Relaxed structures: I41md NbAs(001) on Fm-3m NdSe(100)

8 cells of NbAs(001) on 5 of NdSe(100), with [110] along [01-3]; the film is strained by −3.6% and −3.6% in the plane and +4.0% along its normal. The learned potential PET-MAD placed the film on the substrate, for up to three pairs of terminations. DFT then relaxed up to 6 Å on each side of the interface, with the rest of the substrate held and the rest of the film rigid, and the same atoms of each slab alone.

The interface (32 As, 32 Nb, 20 Nd and 20 Se atoms), relaxed in r2SCAN+rVV10:
104
Lattice="4.2116 8.4233 0 -8.4233 4.2116 0 0 0 35.84" pbc="T T F"
Se -0.001 0.007 6.981
Se -4.212 4.219 6.981
Se -0.001 4.219 6.981
Se -4.212 8.431 6.981
Se -0.001 8.431 6.981
Nd -2.108 2.113 7.3
Nd -6.319 6.325 7.3
Nd -2.108 6.325 7.3
Nd 2.104 6.325 7.3
Nd -2.108 10.537 7.3
Nd -0.001 0.003 10.173
Se -2.106 2.109 10.213
Nd -4.212 4.214 10.173
Nd -0.001 4.214 10.173
Se -6.318 6.321 10.213
Se -2.106 6.321 10.213
Se 2.106 6.321 10.213
Nd -4.212 8.426 10.173
Nd -0.001 8.426 10.173
Se -2.106 10.533 10.213
Se -4.227 4.203 13.138
Se 0.016 4.2 13.137
Nd -2.101 6.32 13.081
Se -4.217 8.44 13.138
Se 0.026 8.437 13.138
Nd -2.098 2.114 13.223
Nd -6.312 6.327 13.237
Nd 2.11 6.314 13.237
Nd -2.103 10.527 13.222
Se -8.418 4.214 13.282
Se -2.096 6.321 15.889
Nd -4.085 4.294 16.113
Nd -0.057 4.359 16.1
Nd -4.135 8.283 16.1
Nd -0.108 8.348 16.115
Se -2.162 2.12 16.342
Se 2.13 6.252 16.323
Se -6.322 6.389 16.322
Se -2.031 10.523 16.34
Nd -8.414 4.215 16.404
Nb -2.095 6.322 18.49
Nb -4.2 2.11 18.568
Nb -6.306 8.428 18.561
Nb -1.108 3.075 18.709
Nb -5.355 5.346 18.706
Nb 1.166 7.298 18.706
Nb -3.081 9.568 18.708
Nb -8.412 4.216 19.026
As -3.205 4.273 19.562
As -0.026 5.22 19.561
As -4.163 7.424 19.56
As -0.985 8.371 19.562
As 1.021 2.219 19.716
As -6.221 3.193 19.718
As 2.033 9.45 19.718
As -5.21 10.424 19.717
Nb -1.57 4.718 21.594
Nb 1.564 5.784 21.643
Nb -5.753 6.86 21.643
Nb -2.619 7.926 21.594
Nb -0.52 1.573 21.683
Nb -4.696 3.702 21.668
Nb 0.507 8.942 21.668
Nb -3.669 11.071 21.683
As -2.618 2.636 22.712
As 0.538 3.69 22.709
As -6.81 4.76 22.719
As -3.641 5.817 22.691
As -0.548 6.827 22.691
As 2.621 7.884 22.719
As -4.727 8.953 22.709
As -1.571 10.007 22.712
Nb -2.094 1.058 24.706
Nb -6.306 3.163 24.706
Nb -3.147 4.216 24.706
Nb 0.012 5.269 24.706
Nb -7.358 6.322 24.706
Nb -4.2 7.375 24.706
Nb -1.041 8.428 24.706
Nb -5.253 10.534 24.706
As -4.2 2.11 25.752
As -1.041 3.162 25.752
As -8.411 4.215 25.752
As -5.253 5.268 25.752
As -2.094 6.321 25.752
As 1.065 7.374 25.752
As -6.305 8.427 25.752
As -3.147 9.48 25.752
Nb -2.616 2.638 27.749
Nb 0.542 3.691 27.749
Nb -6.828 4.744 27.749
Nb -3.669 5.796 27.749
Nb -0.511 6.849 27.749
Nb 2.648 7.902 27.749
Nb -4.722 8.955 27.749
Nb -1.563 10.008 27.749
As -0.514 1.583 28.775
As -4.726 3.689 28.775
As -1.567 4.742 28.775
As 1.591 5.795 28.775
As -5.779 6.848 28.775
As -2.62 7.901 28.775
As 0.538 8.954 28.775
As -3.673 11.06 28.775

The strained slab of I41md NbAs(001) alone (32 As and 32 Nb atoms), relaxed in r2SCAN+rVV10:
64
Lattice="4.2116 8.4233 0 -8.4233 4.2116 0 0 0 23.04" pbc="T T F"
Nb -4.198 2.112 6.454
Nb -1.04 3.165 6.454
Nb -8.409 4.217 6.454
Nb -5.251 5.27 6.454
Nb -2.091 6.323 6.454
Nb 1.066 7.375 6.454
Nb -6.303 8.43 6.454
Nb -3.146 9.483 6.454
As -2.092 1.058 7.403
As -6.304 3.164 7.405
As -3.145 4.218 7.405
As 0.014 5.27 7.405
As -7.357 6.324 7.403
As -4.198 7.376 7.403
As -1.039 8.43 7.403
As -5.251 10.535 7.405
Nb -0.513 1.585 9.383
Nb -4.725 3.691 9.384
Nb -1.566 4.744 9.384
Nb 1.593 5.797 9.384
Nb -5.777 6.85 9.383
Nb -2.619 7.903 9.383
Nb 0.54 8.956 9.383
Nb -3.672 11.062 9.384
As -2.619 2.638 10.446
As 0.54 3.691 10.446
As -6.83 4.745 10.446
As -3.672 5.797 10.446
As -0.513 6.85 10.446
As 2.646 7.903 10.446
As -4.724 8.956 10.446
As -1.566 10.009 10.446
Nb -2.091 1.06 12.437
Nb -6.303 3.165 12.437
Nb -3.144 4.218 12.437
Nb 0.014 5.271 12.437
Nb -7.356 6.324 12.437
Nb -4.197 7.377 12.437
Nb -1.039 8.43 12.437
Nb -5.25 10.536 12.437
As -4.197 2.111 13.483
As -1.038 3.164 13.483
As -8.409 4.217 13.483
As -5.25 5.27 13.483
As -2.091 6.323 13.483
As 1.067 7.376 13.483
As -6.303 8.429 13.483
As -3.144 9.482 13.483
Nb -2.614 2.639 15.48
Nb 0.545 3.692 15.48
Nb -6.826 4.745 15.48
Nb -3.667 5.798 15.48
Nb -0.508 6.851 15.48
Nb 2.651 7.904 15.48
Nb -4.72 8.957 15.48
Nb -1.561 10.01 15.48
As -0.512 1.585 16.506
As -4.724 3.691 16.506
As -1.565 4.744 16.506
As 1.594 5.797 16.506
As -5.777 6.85 16.506
As -2.618 7.903 16.506
As 0.541 8.956 16.506
As -3.671 11.061 16.506
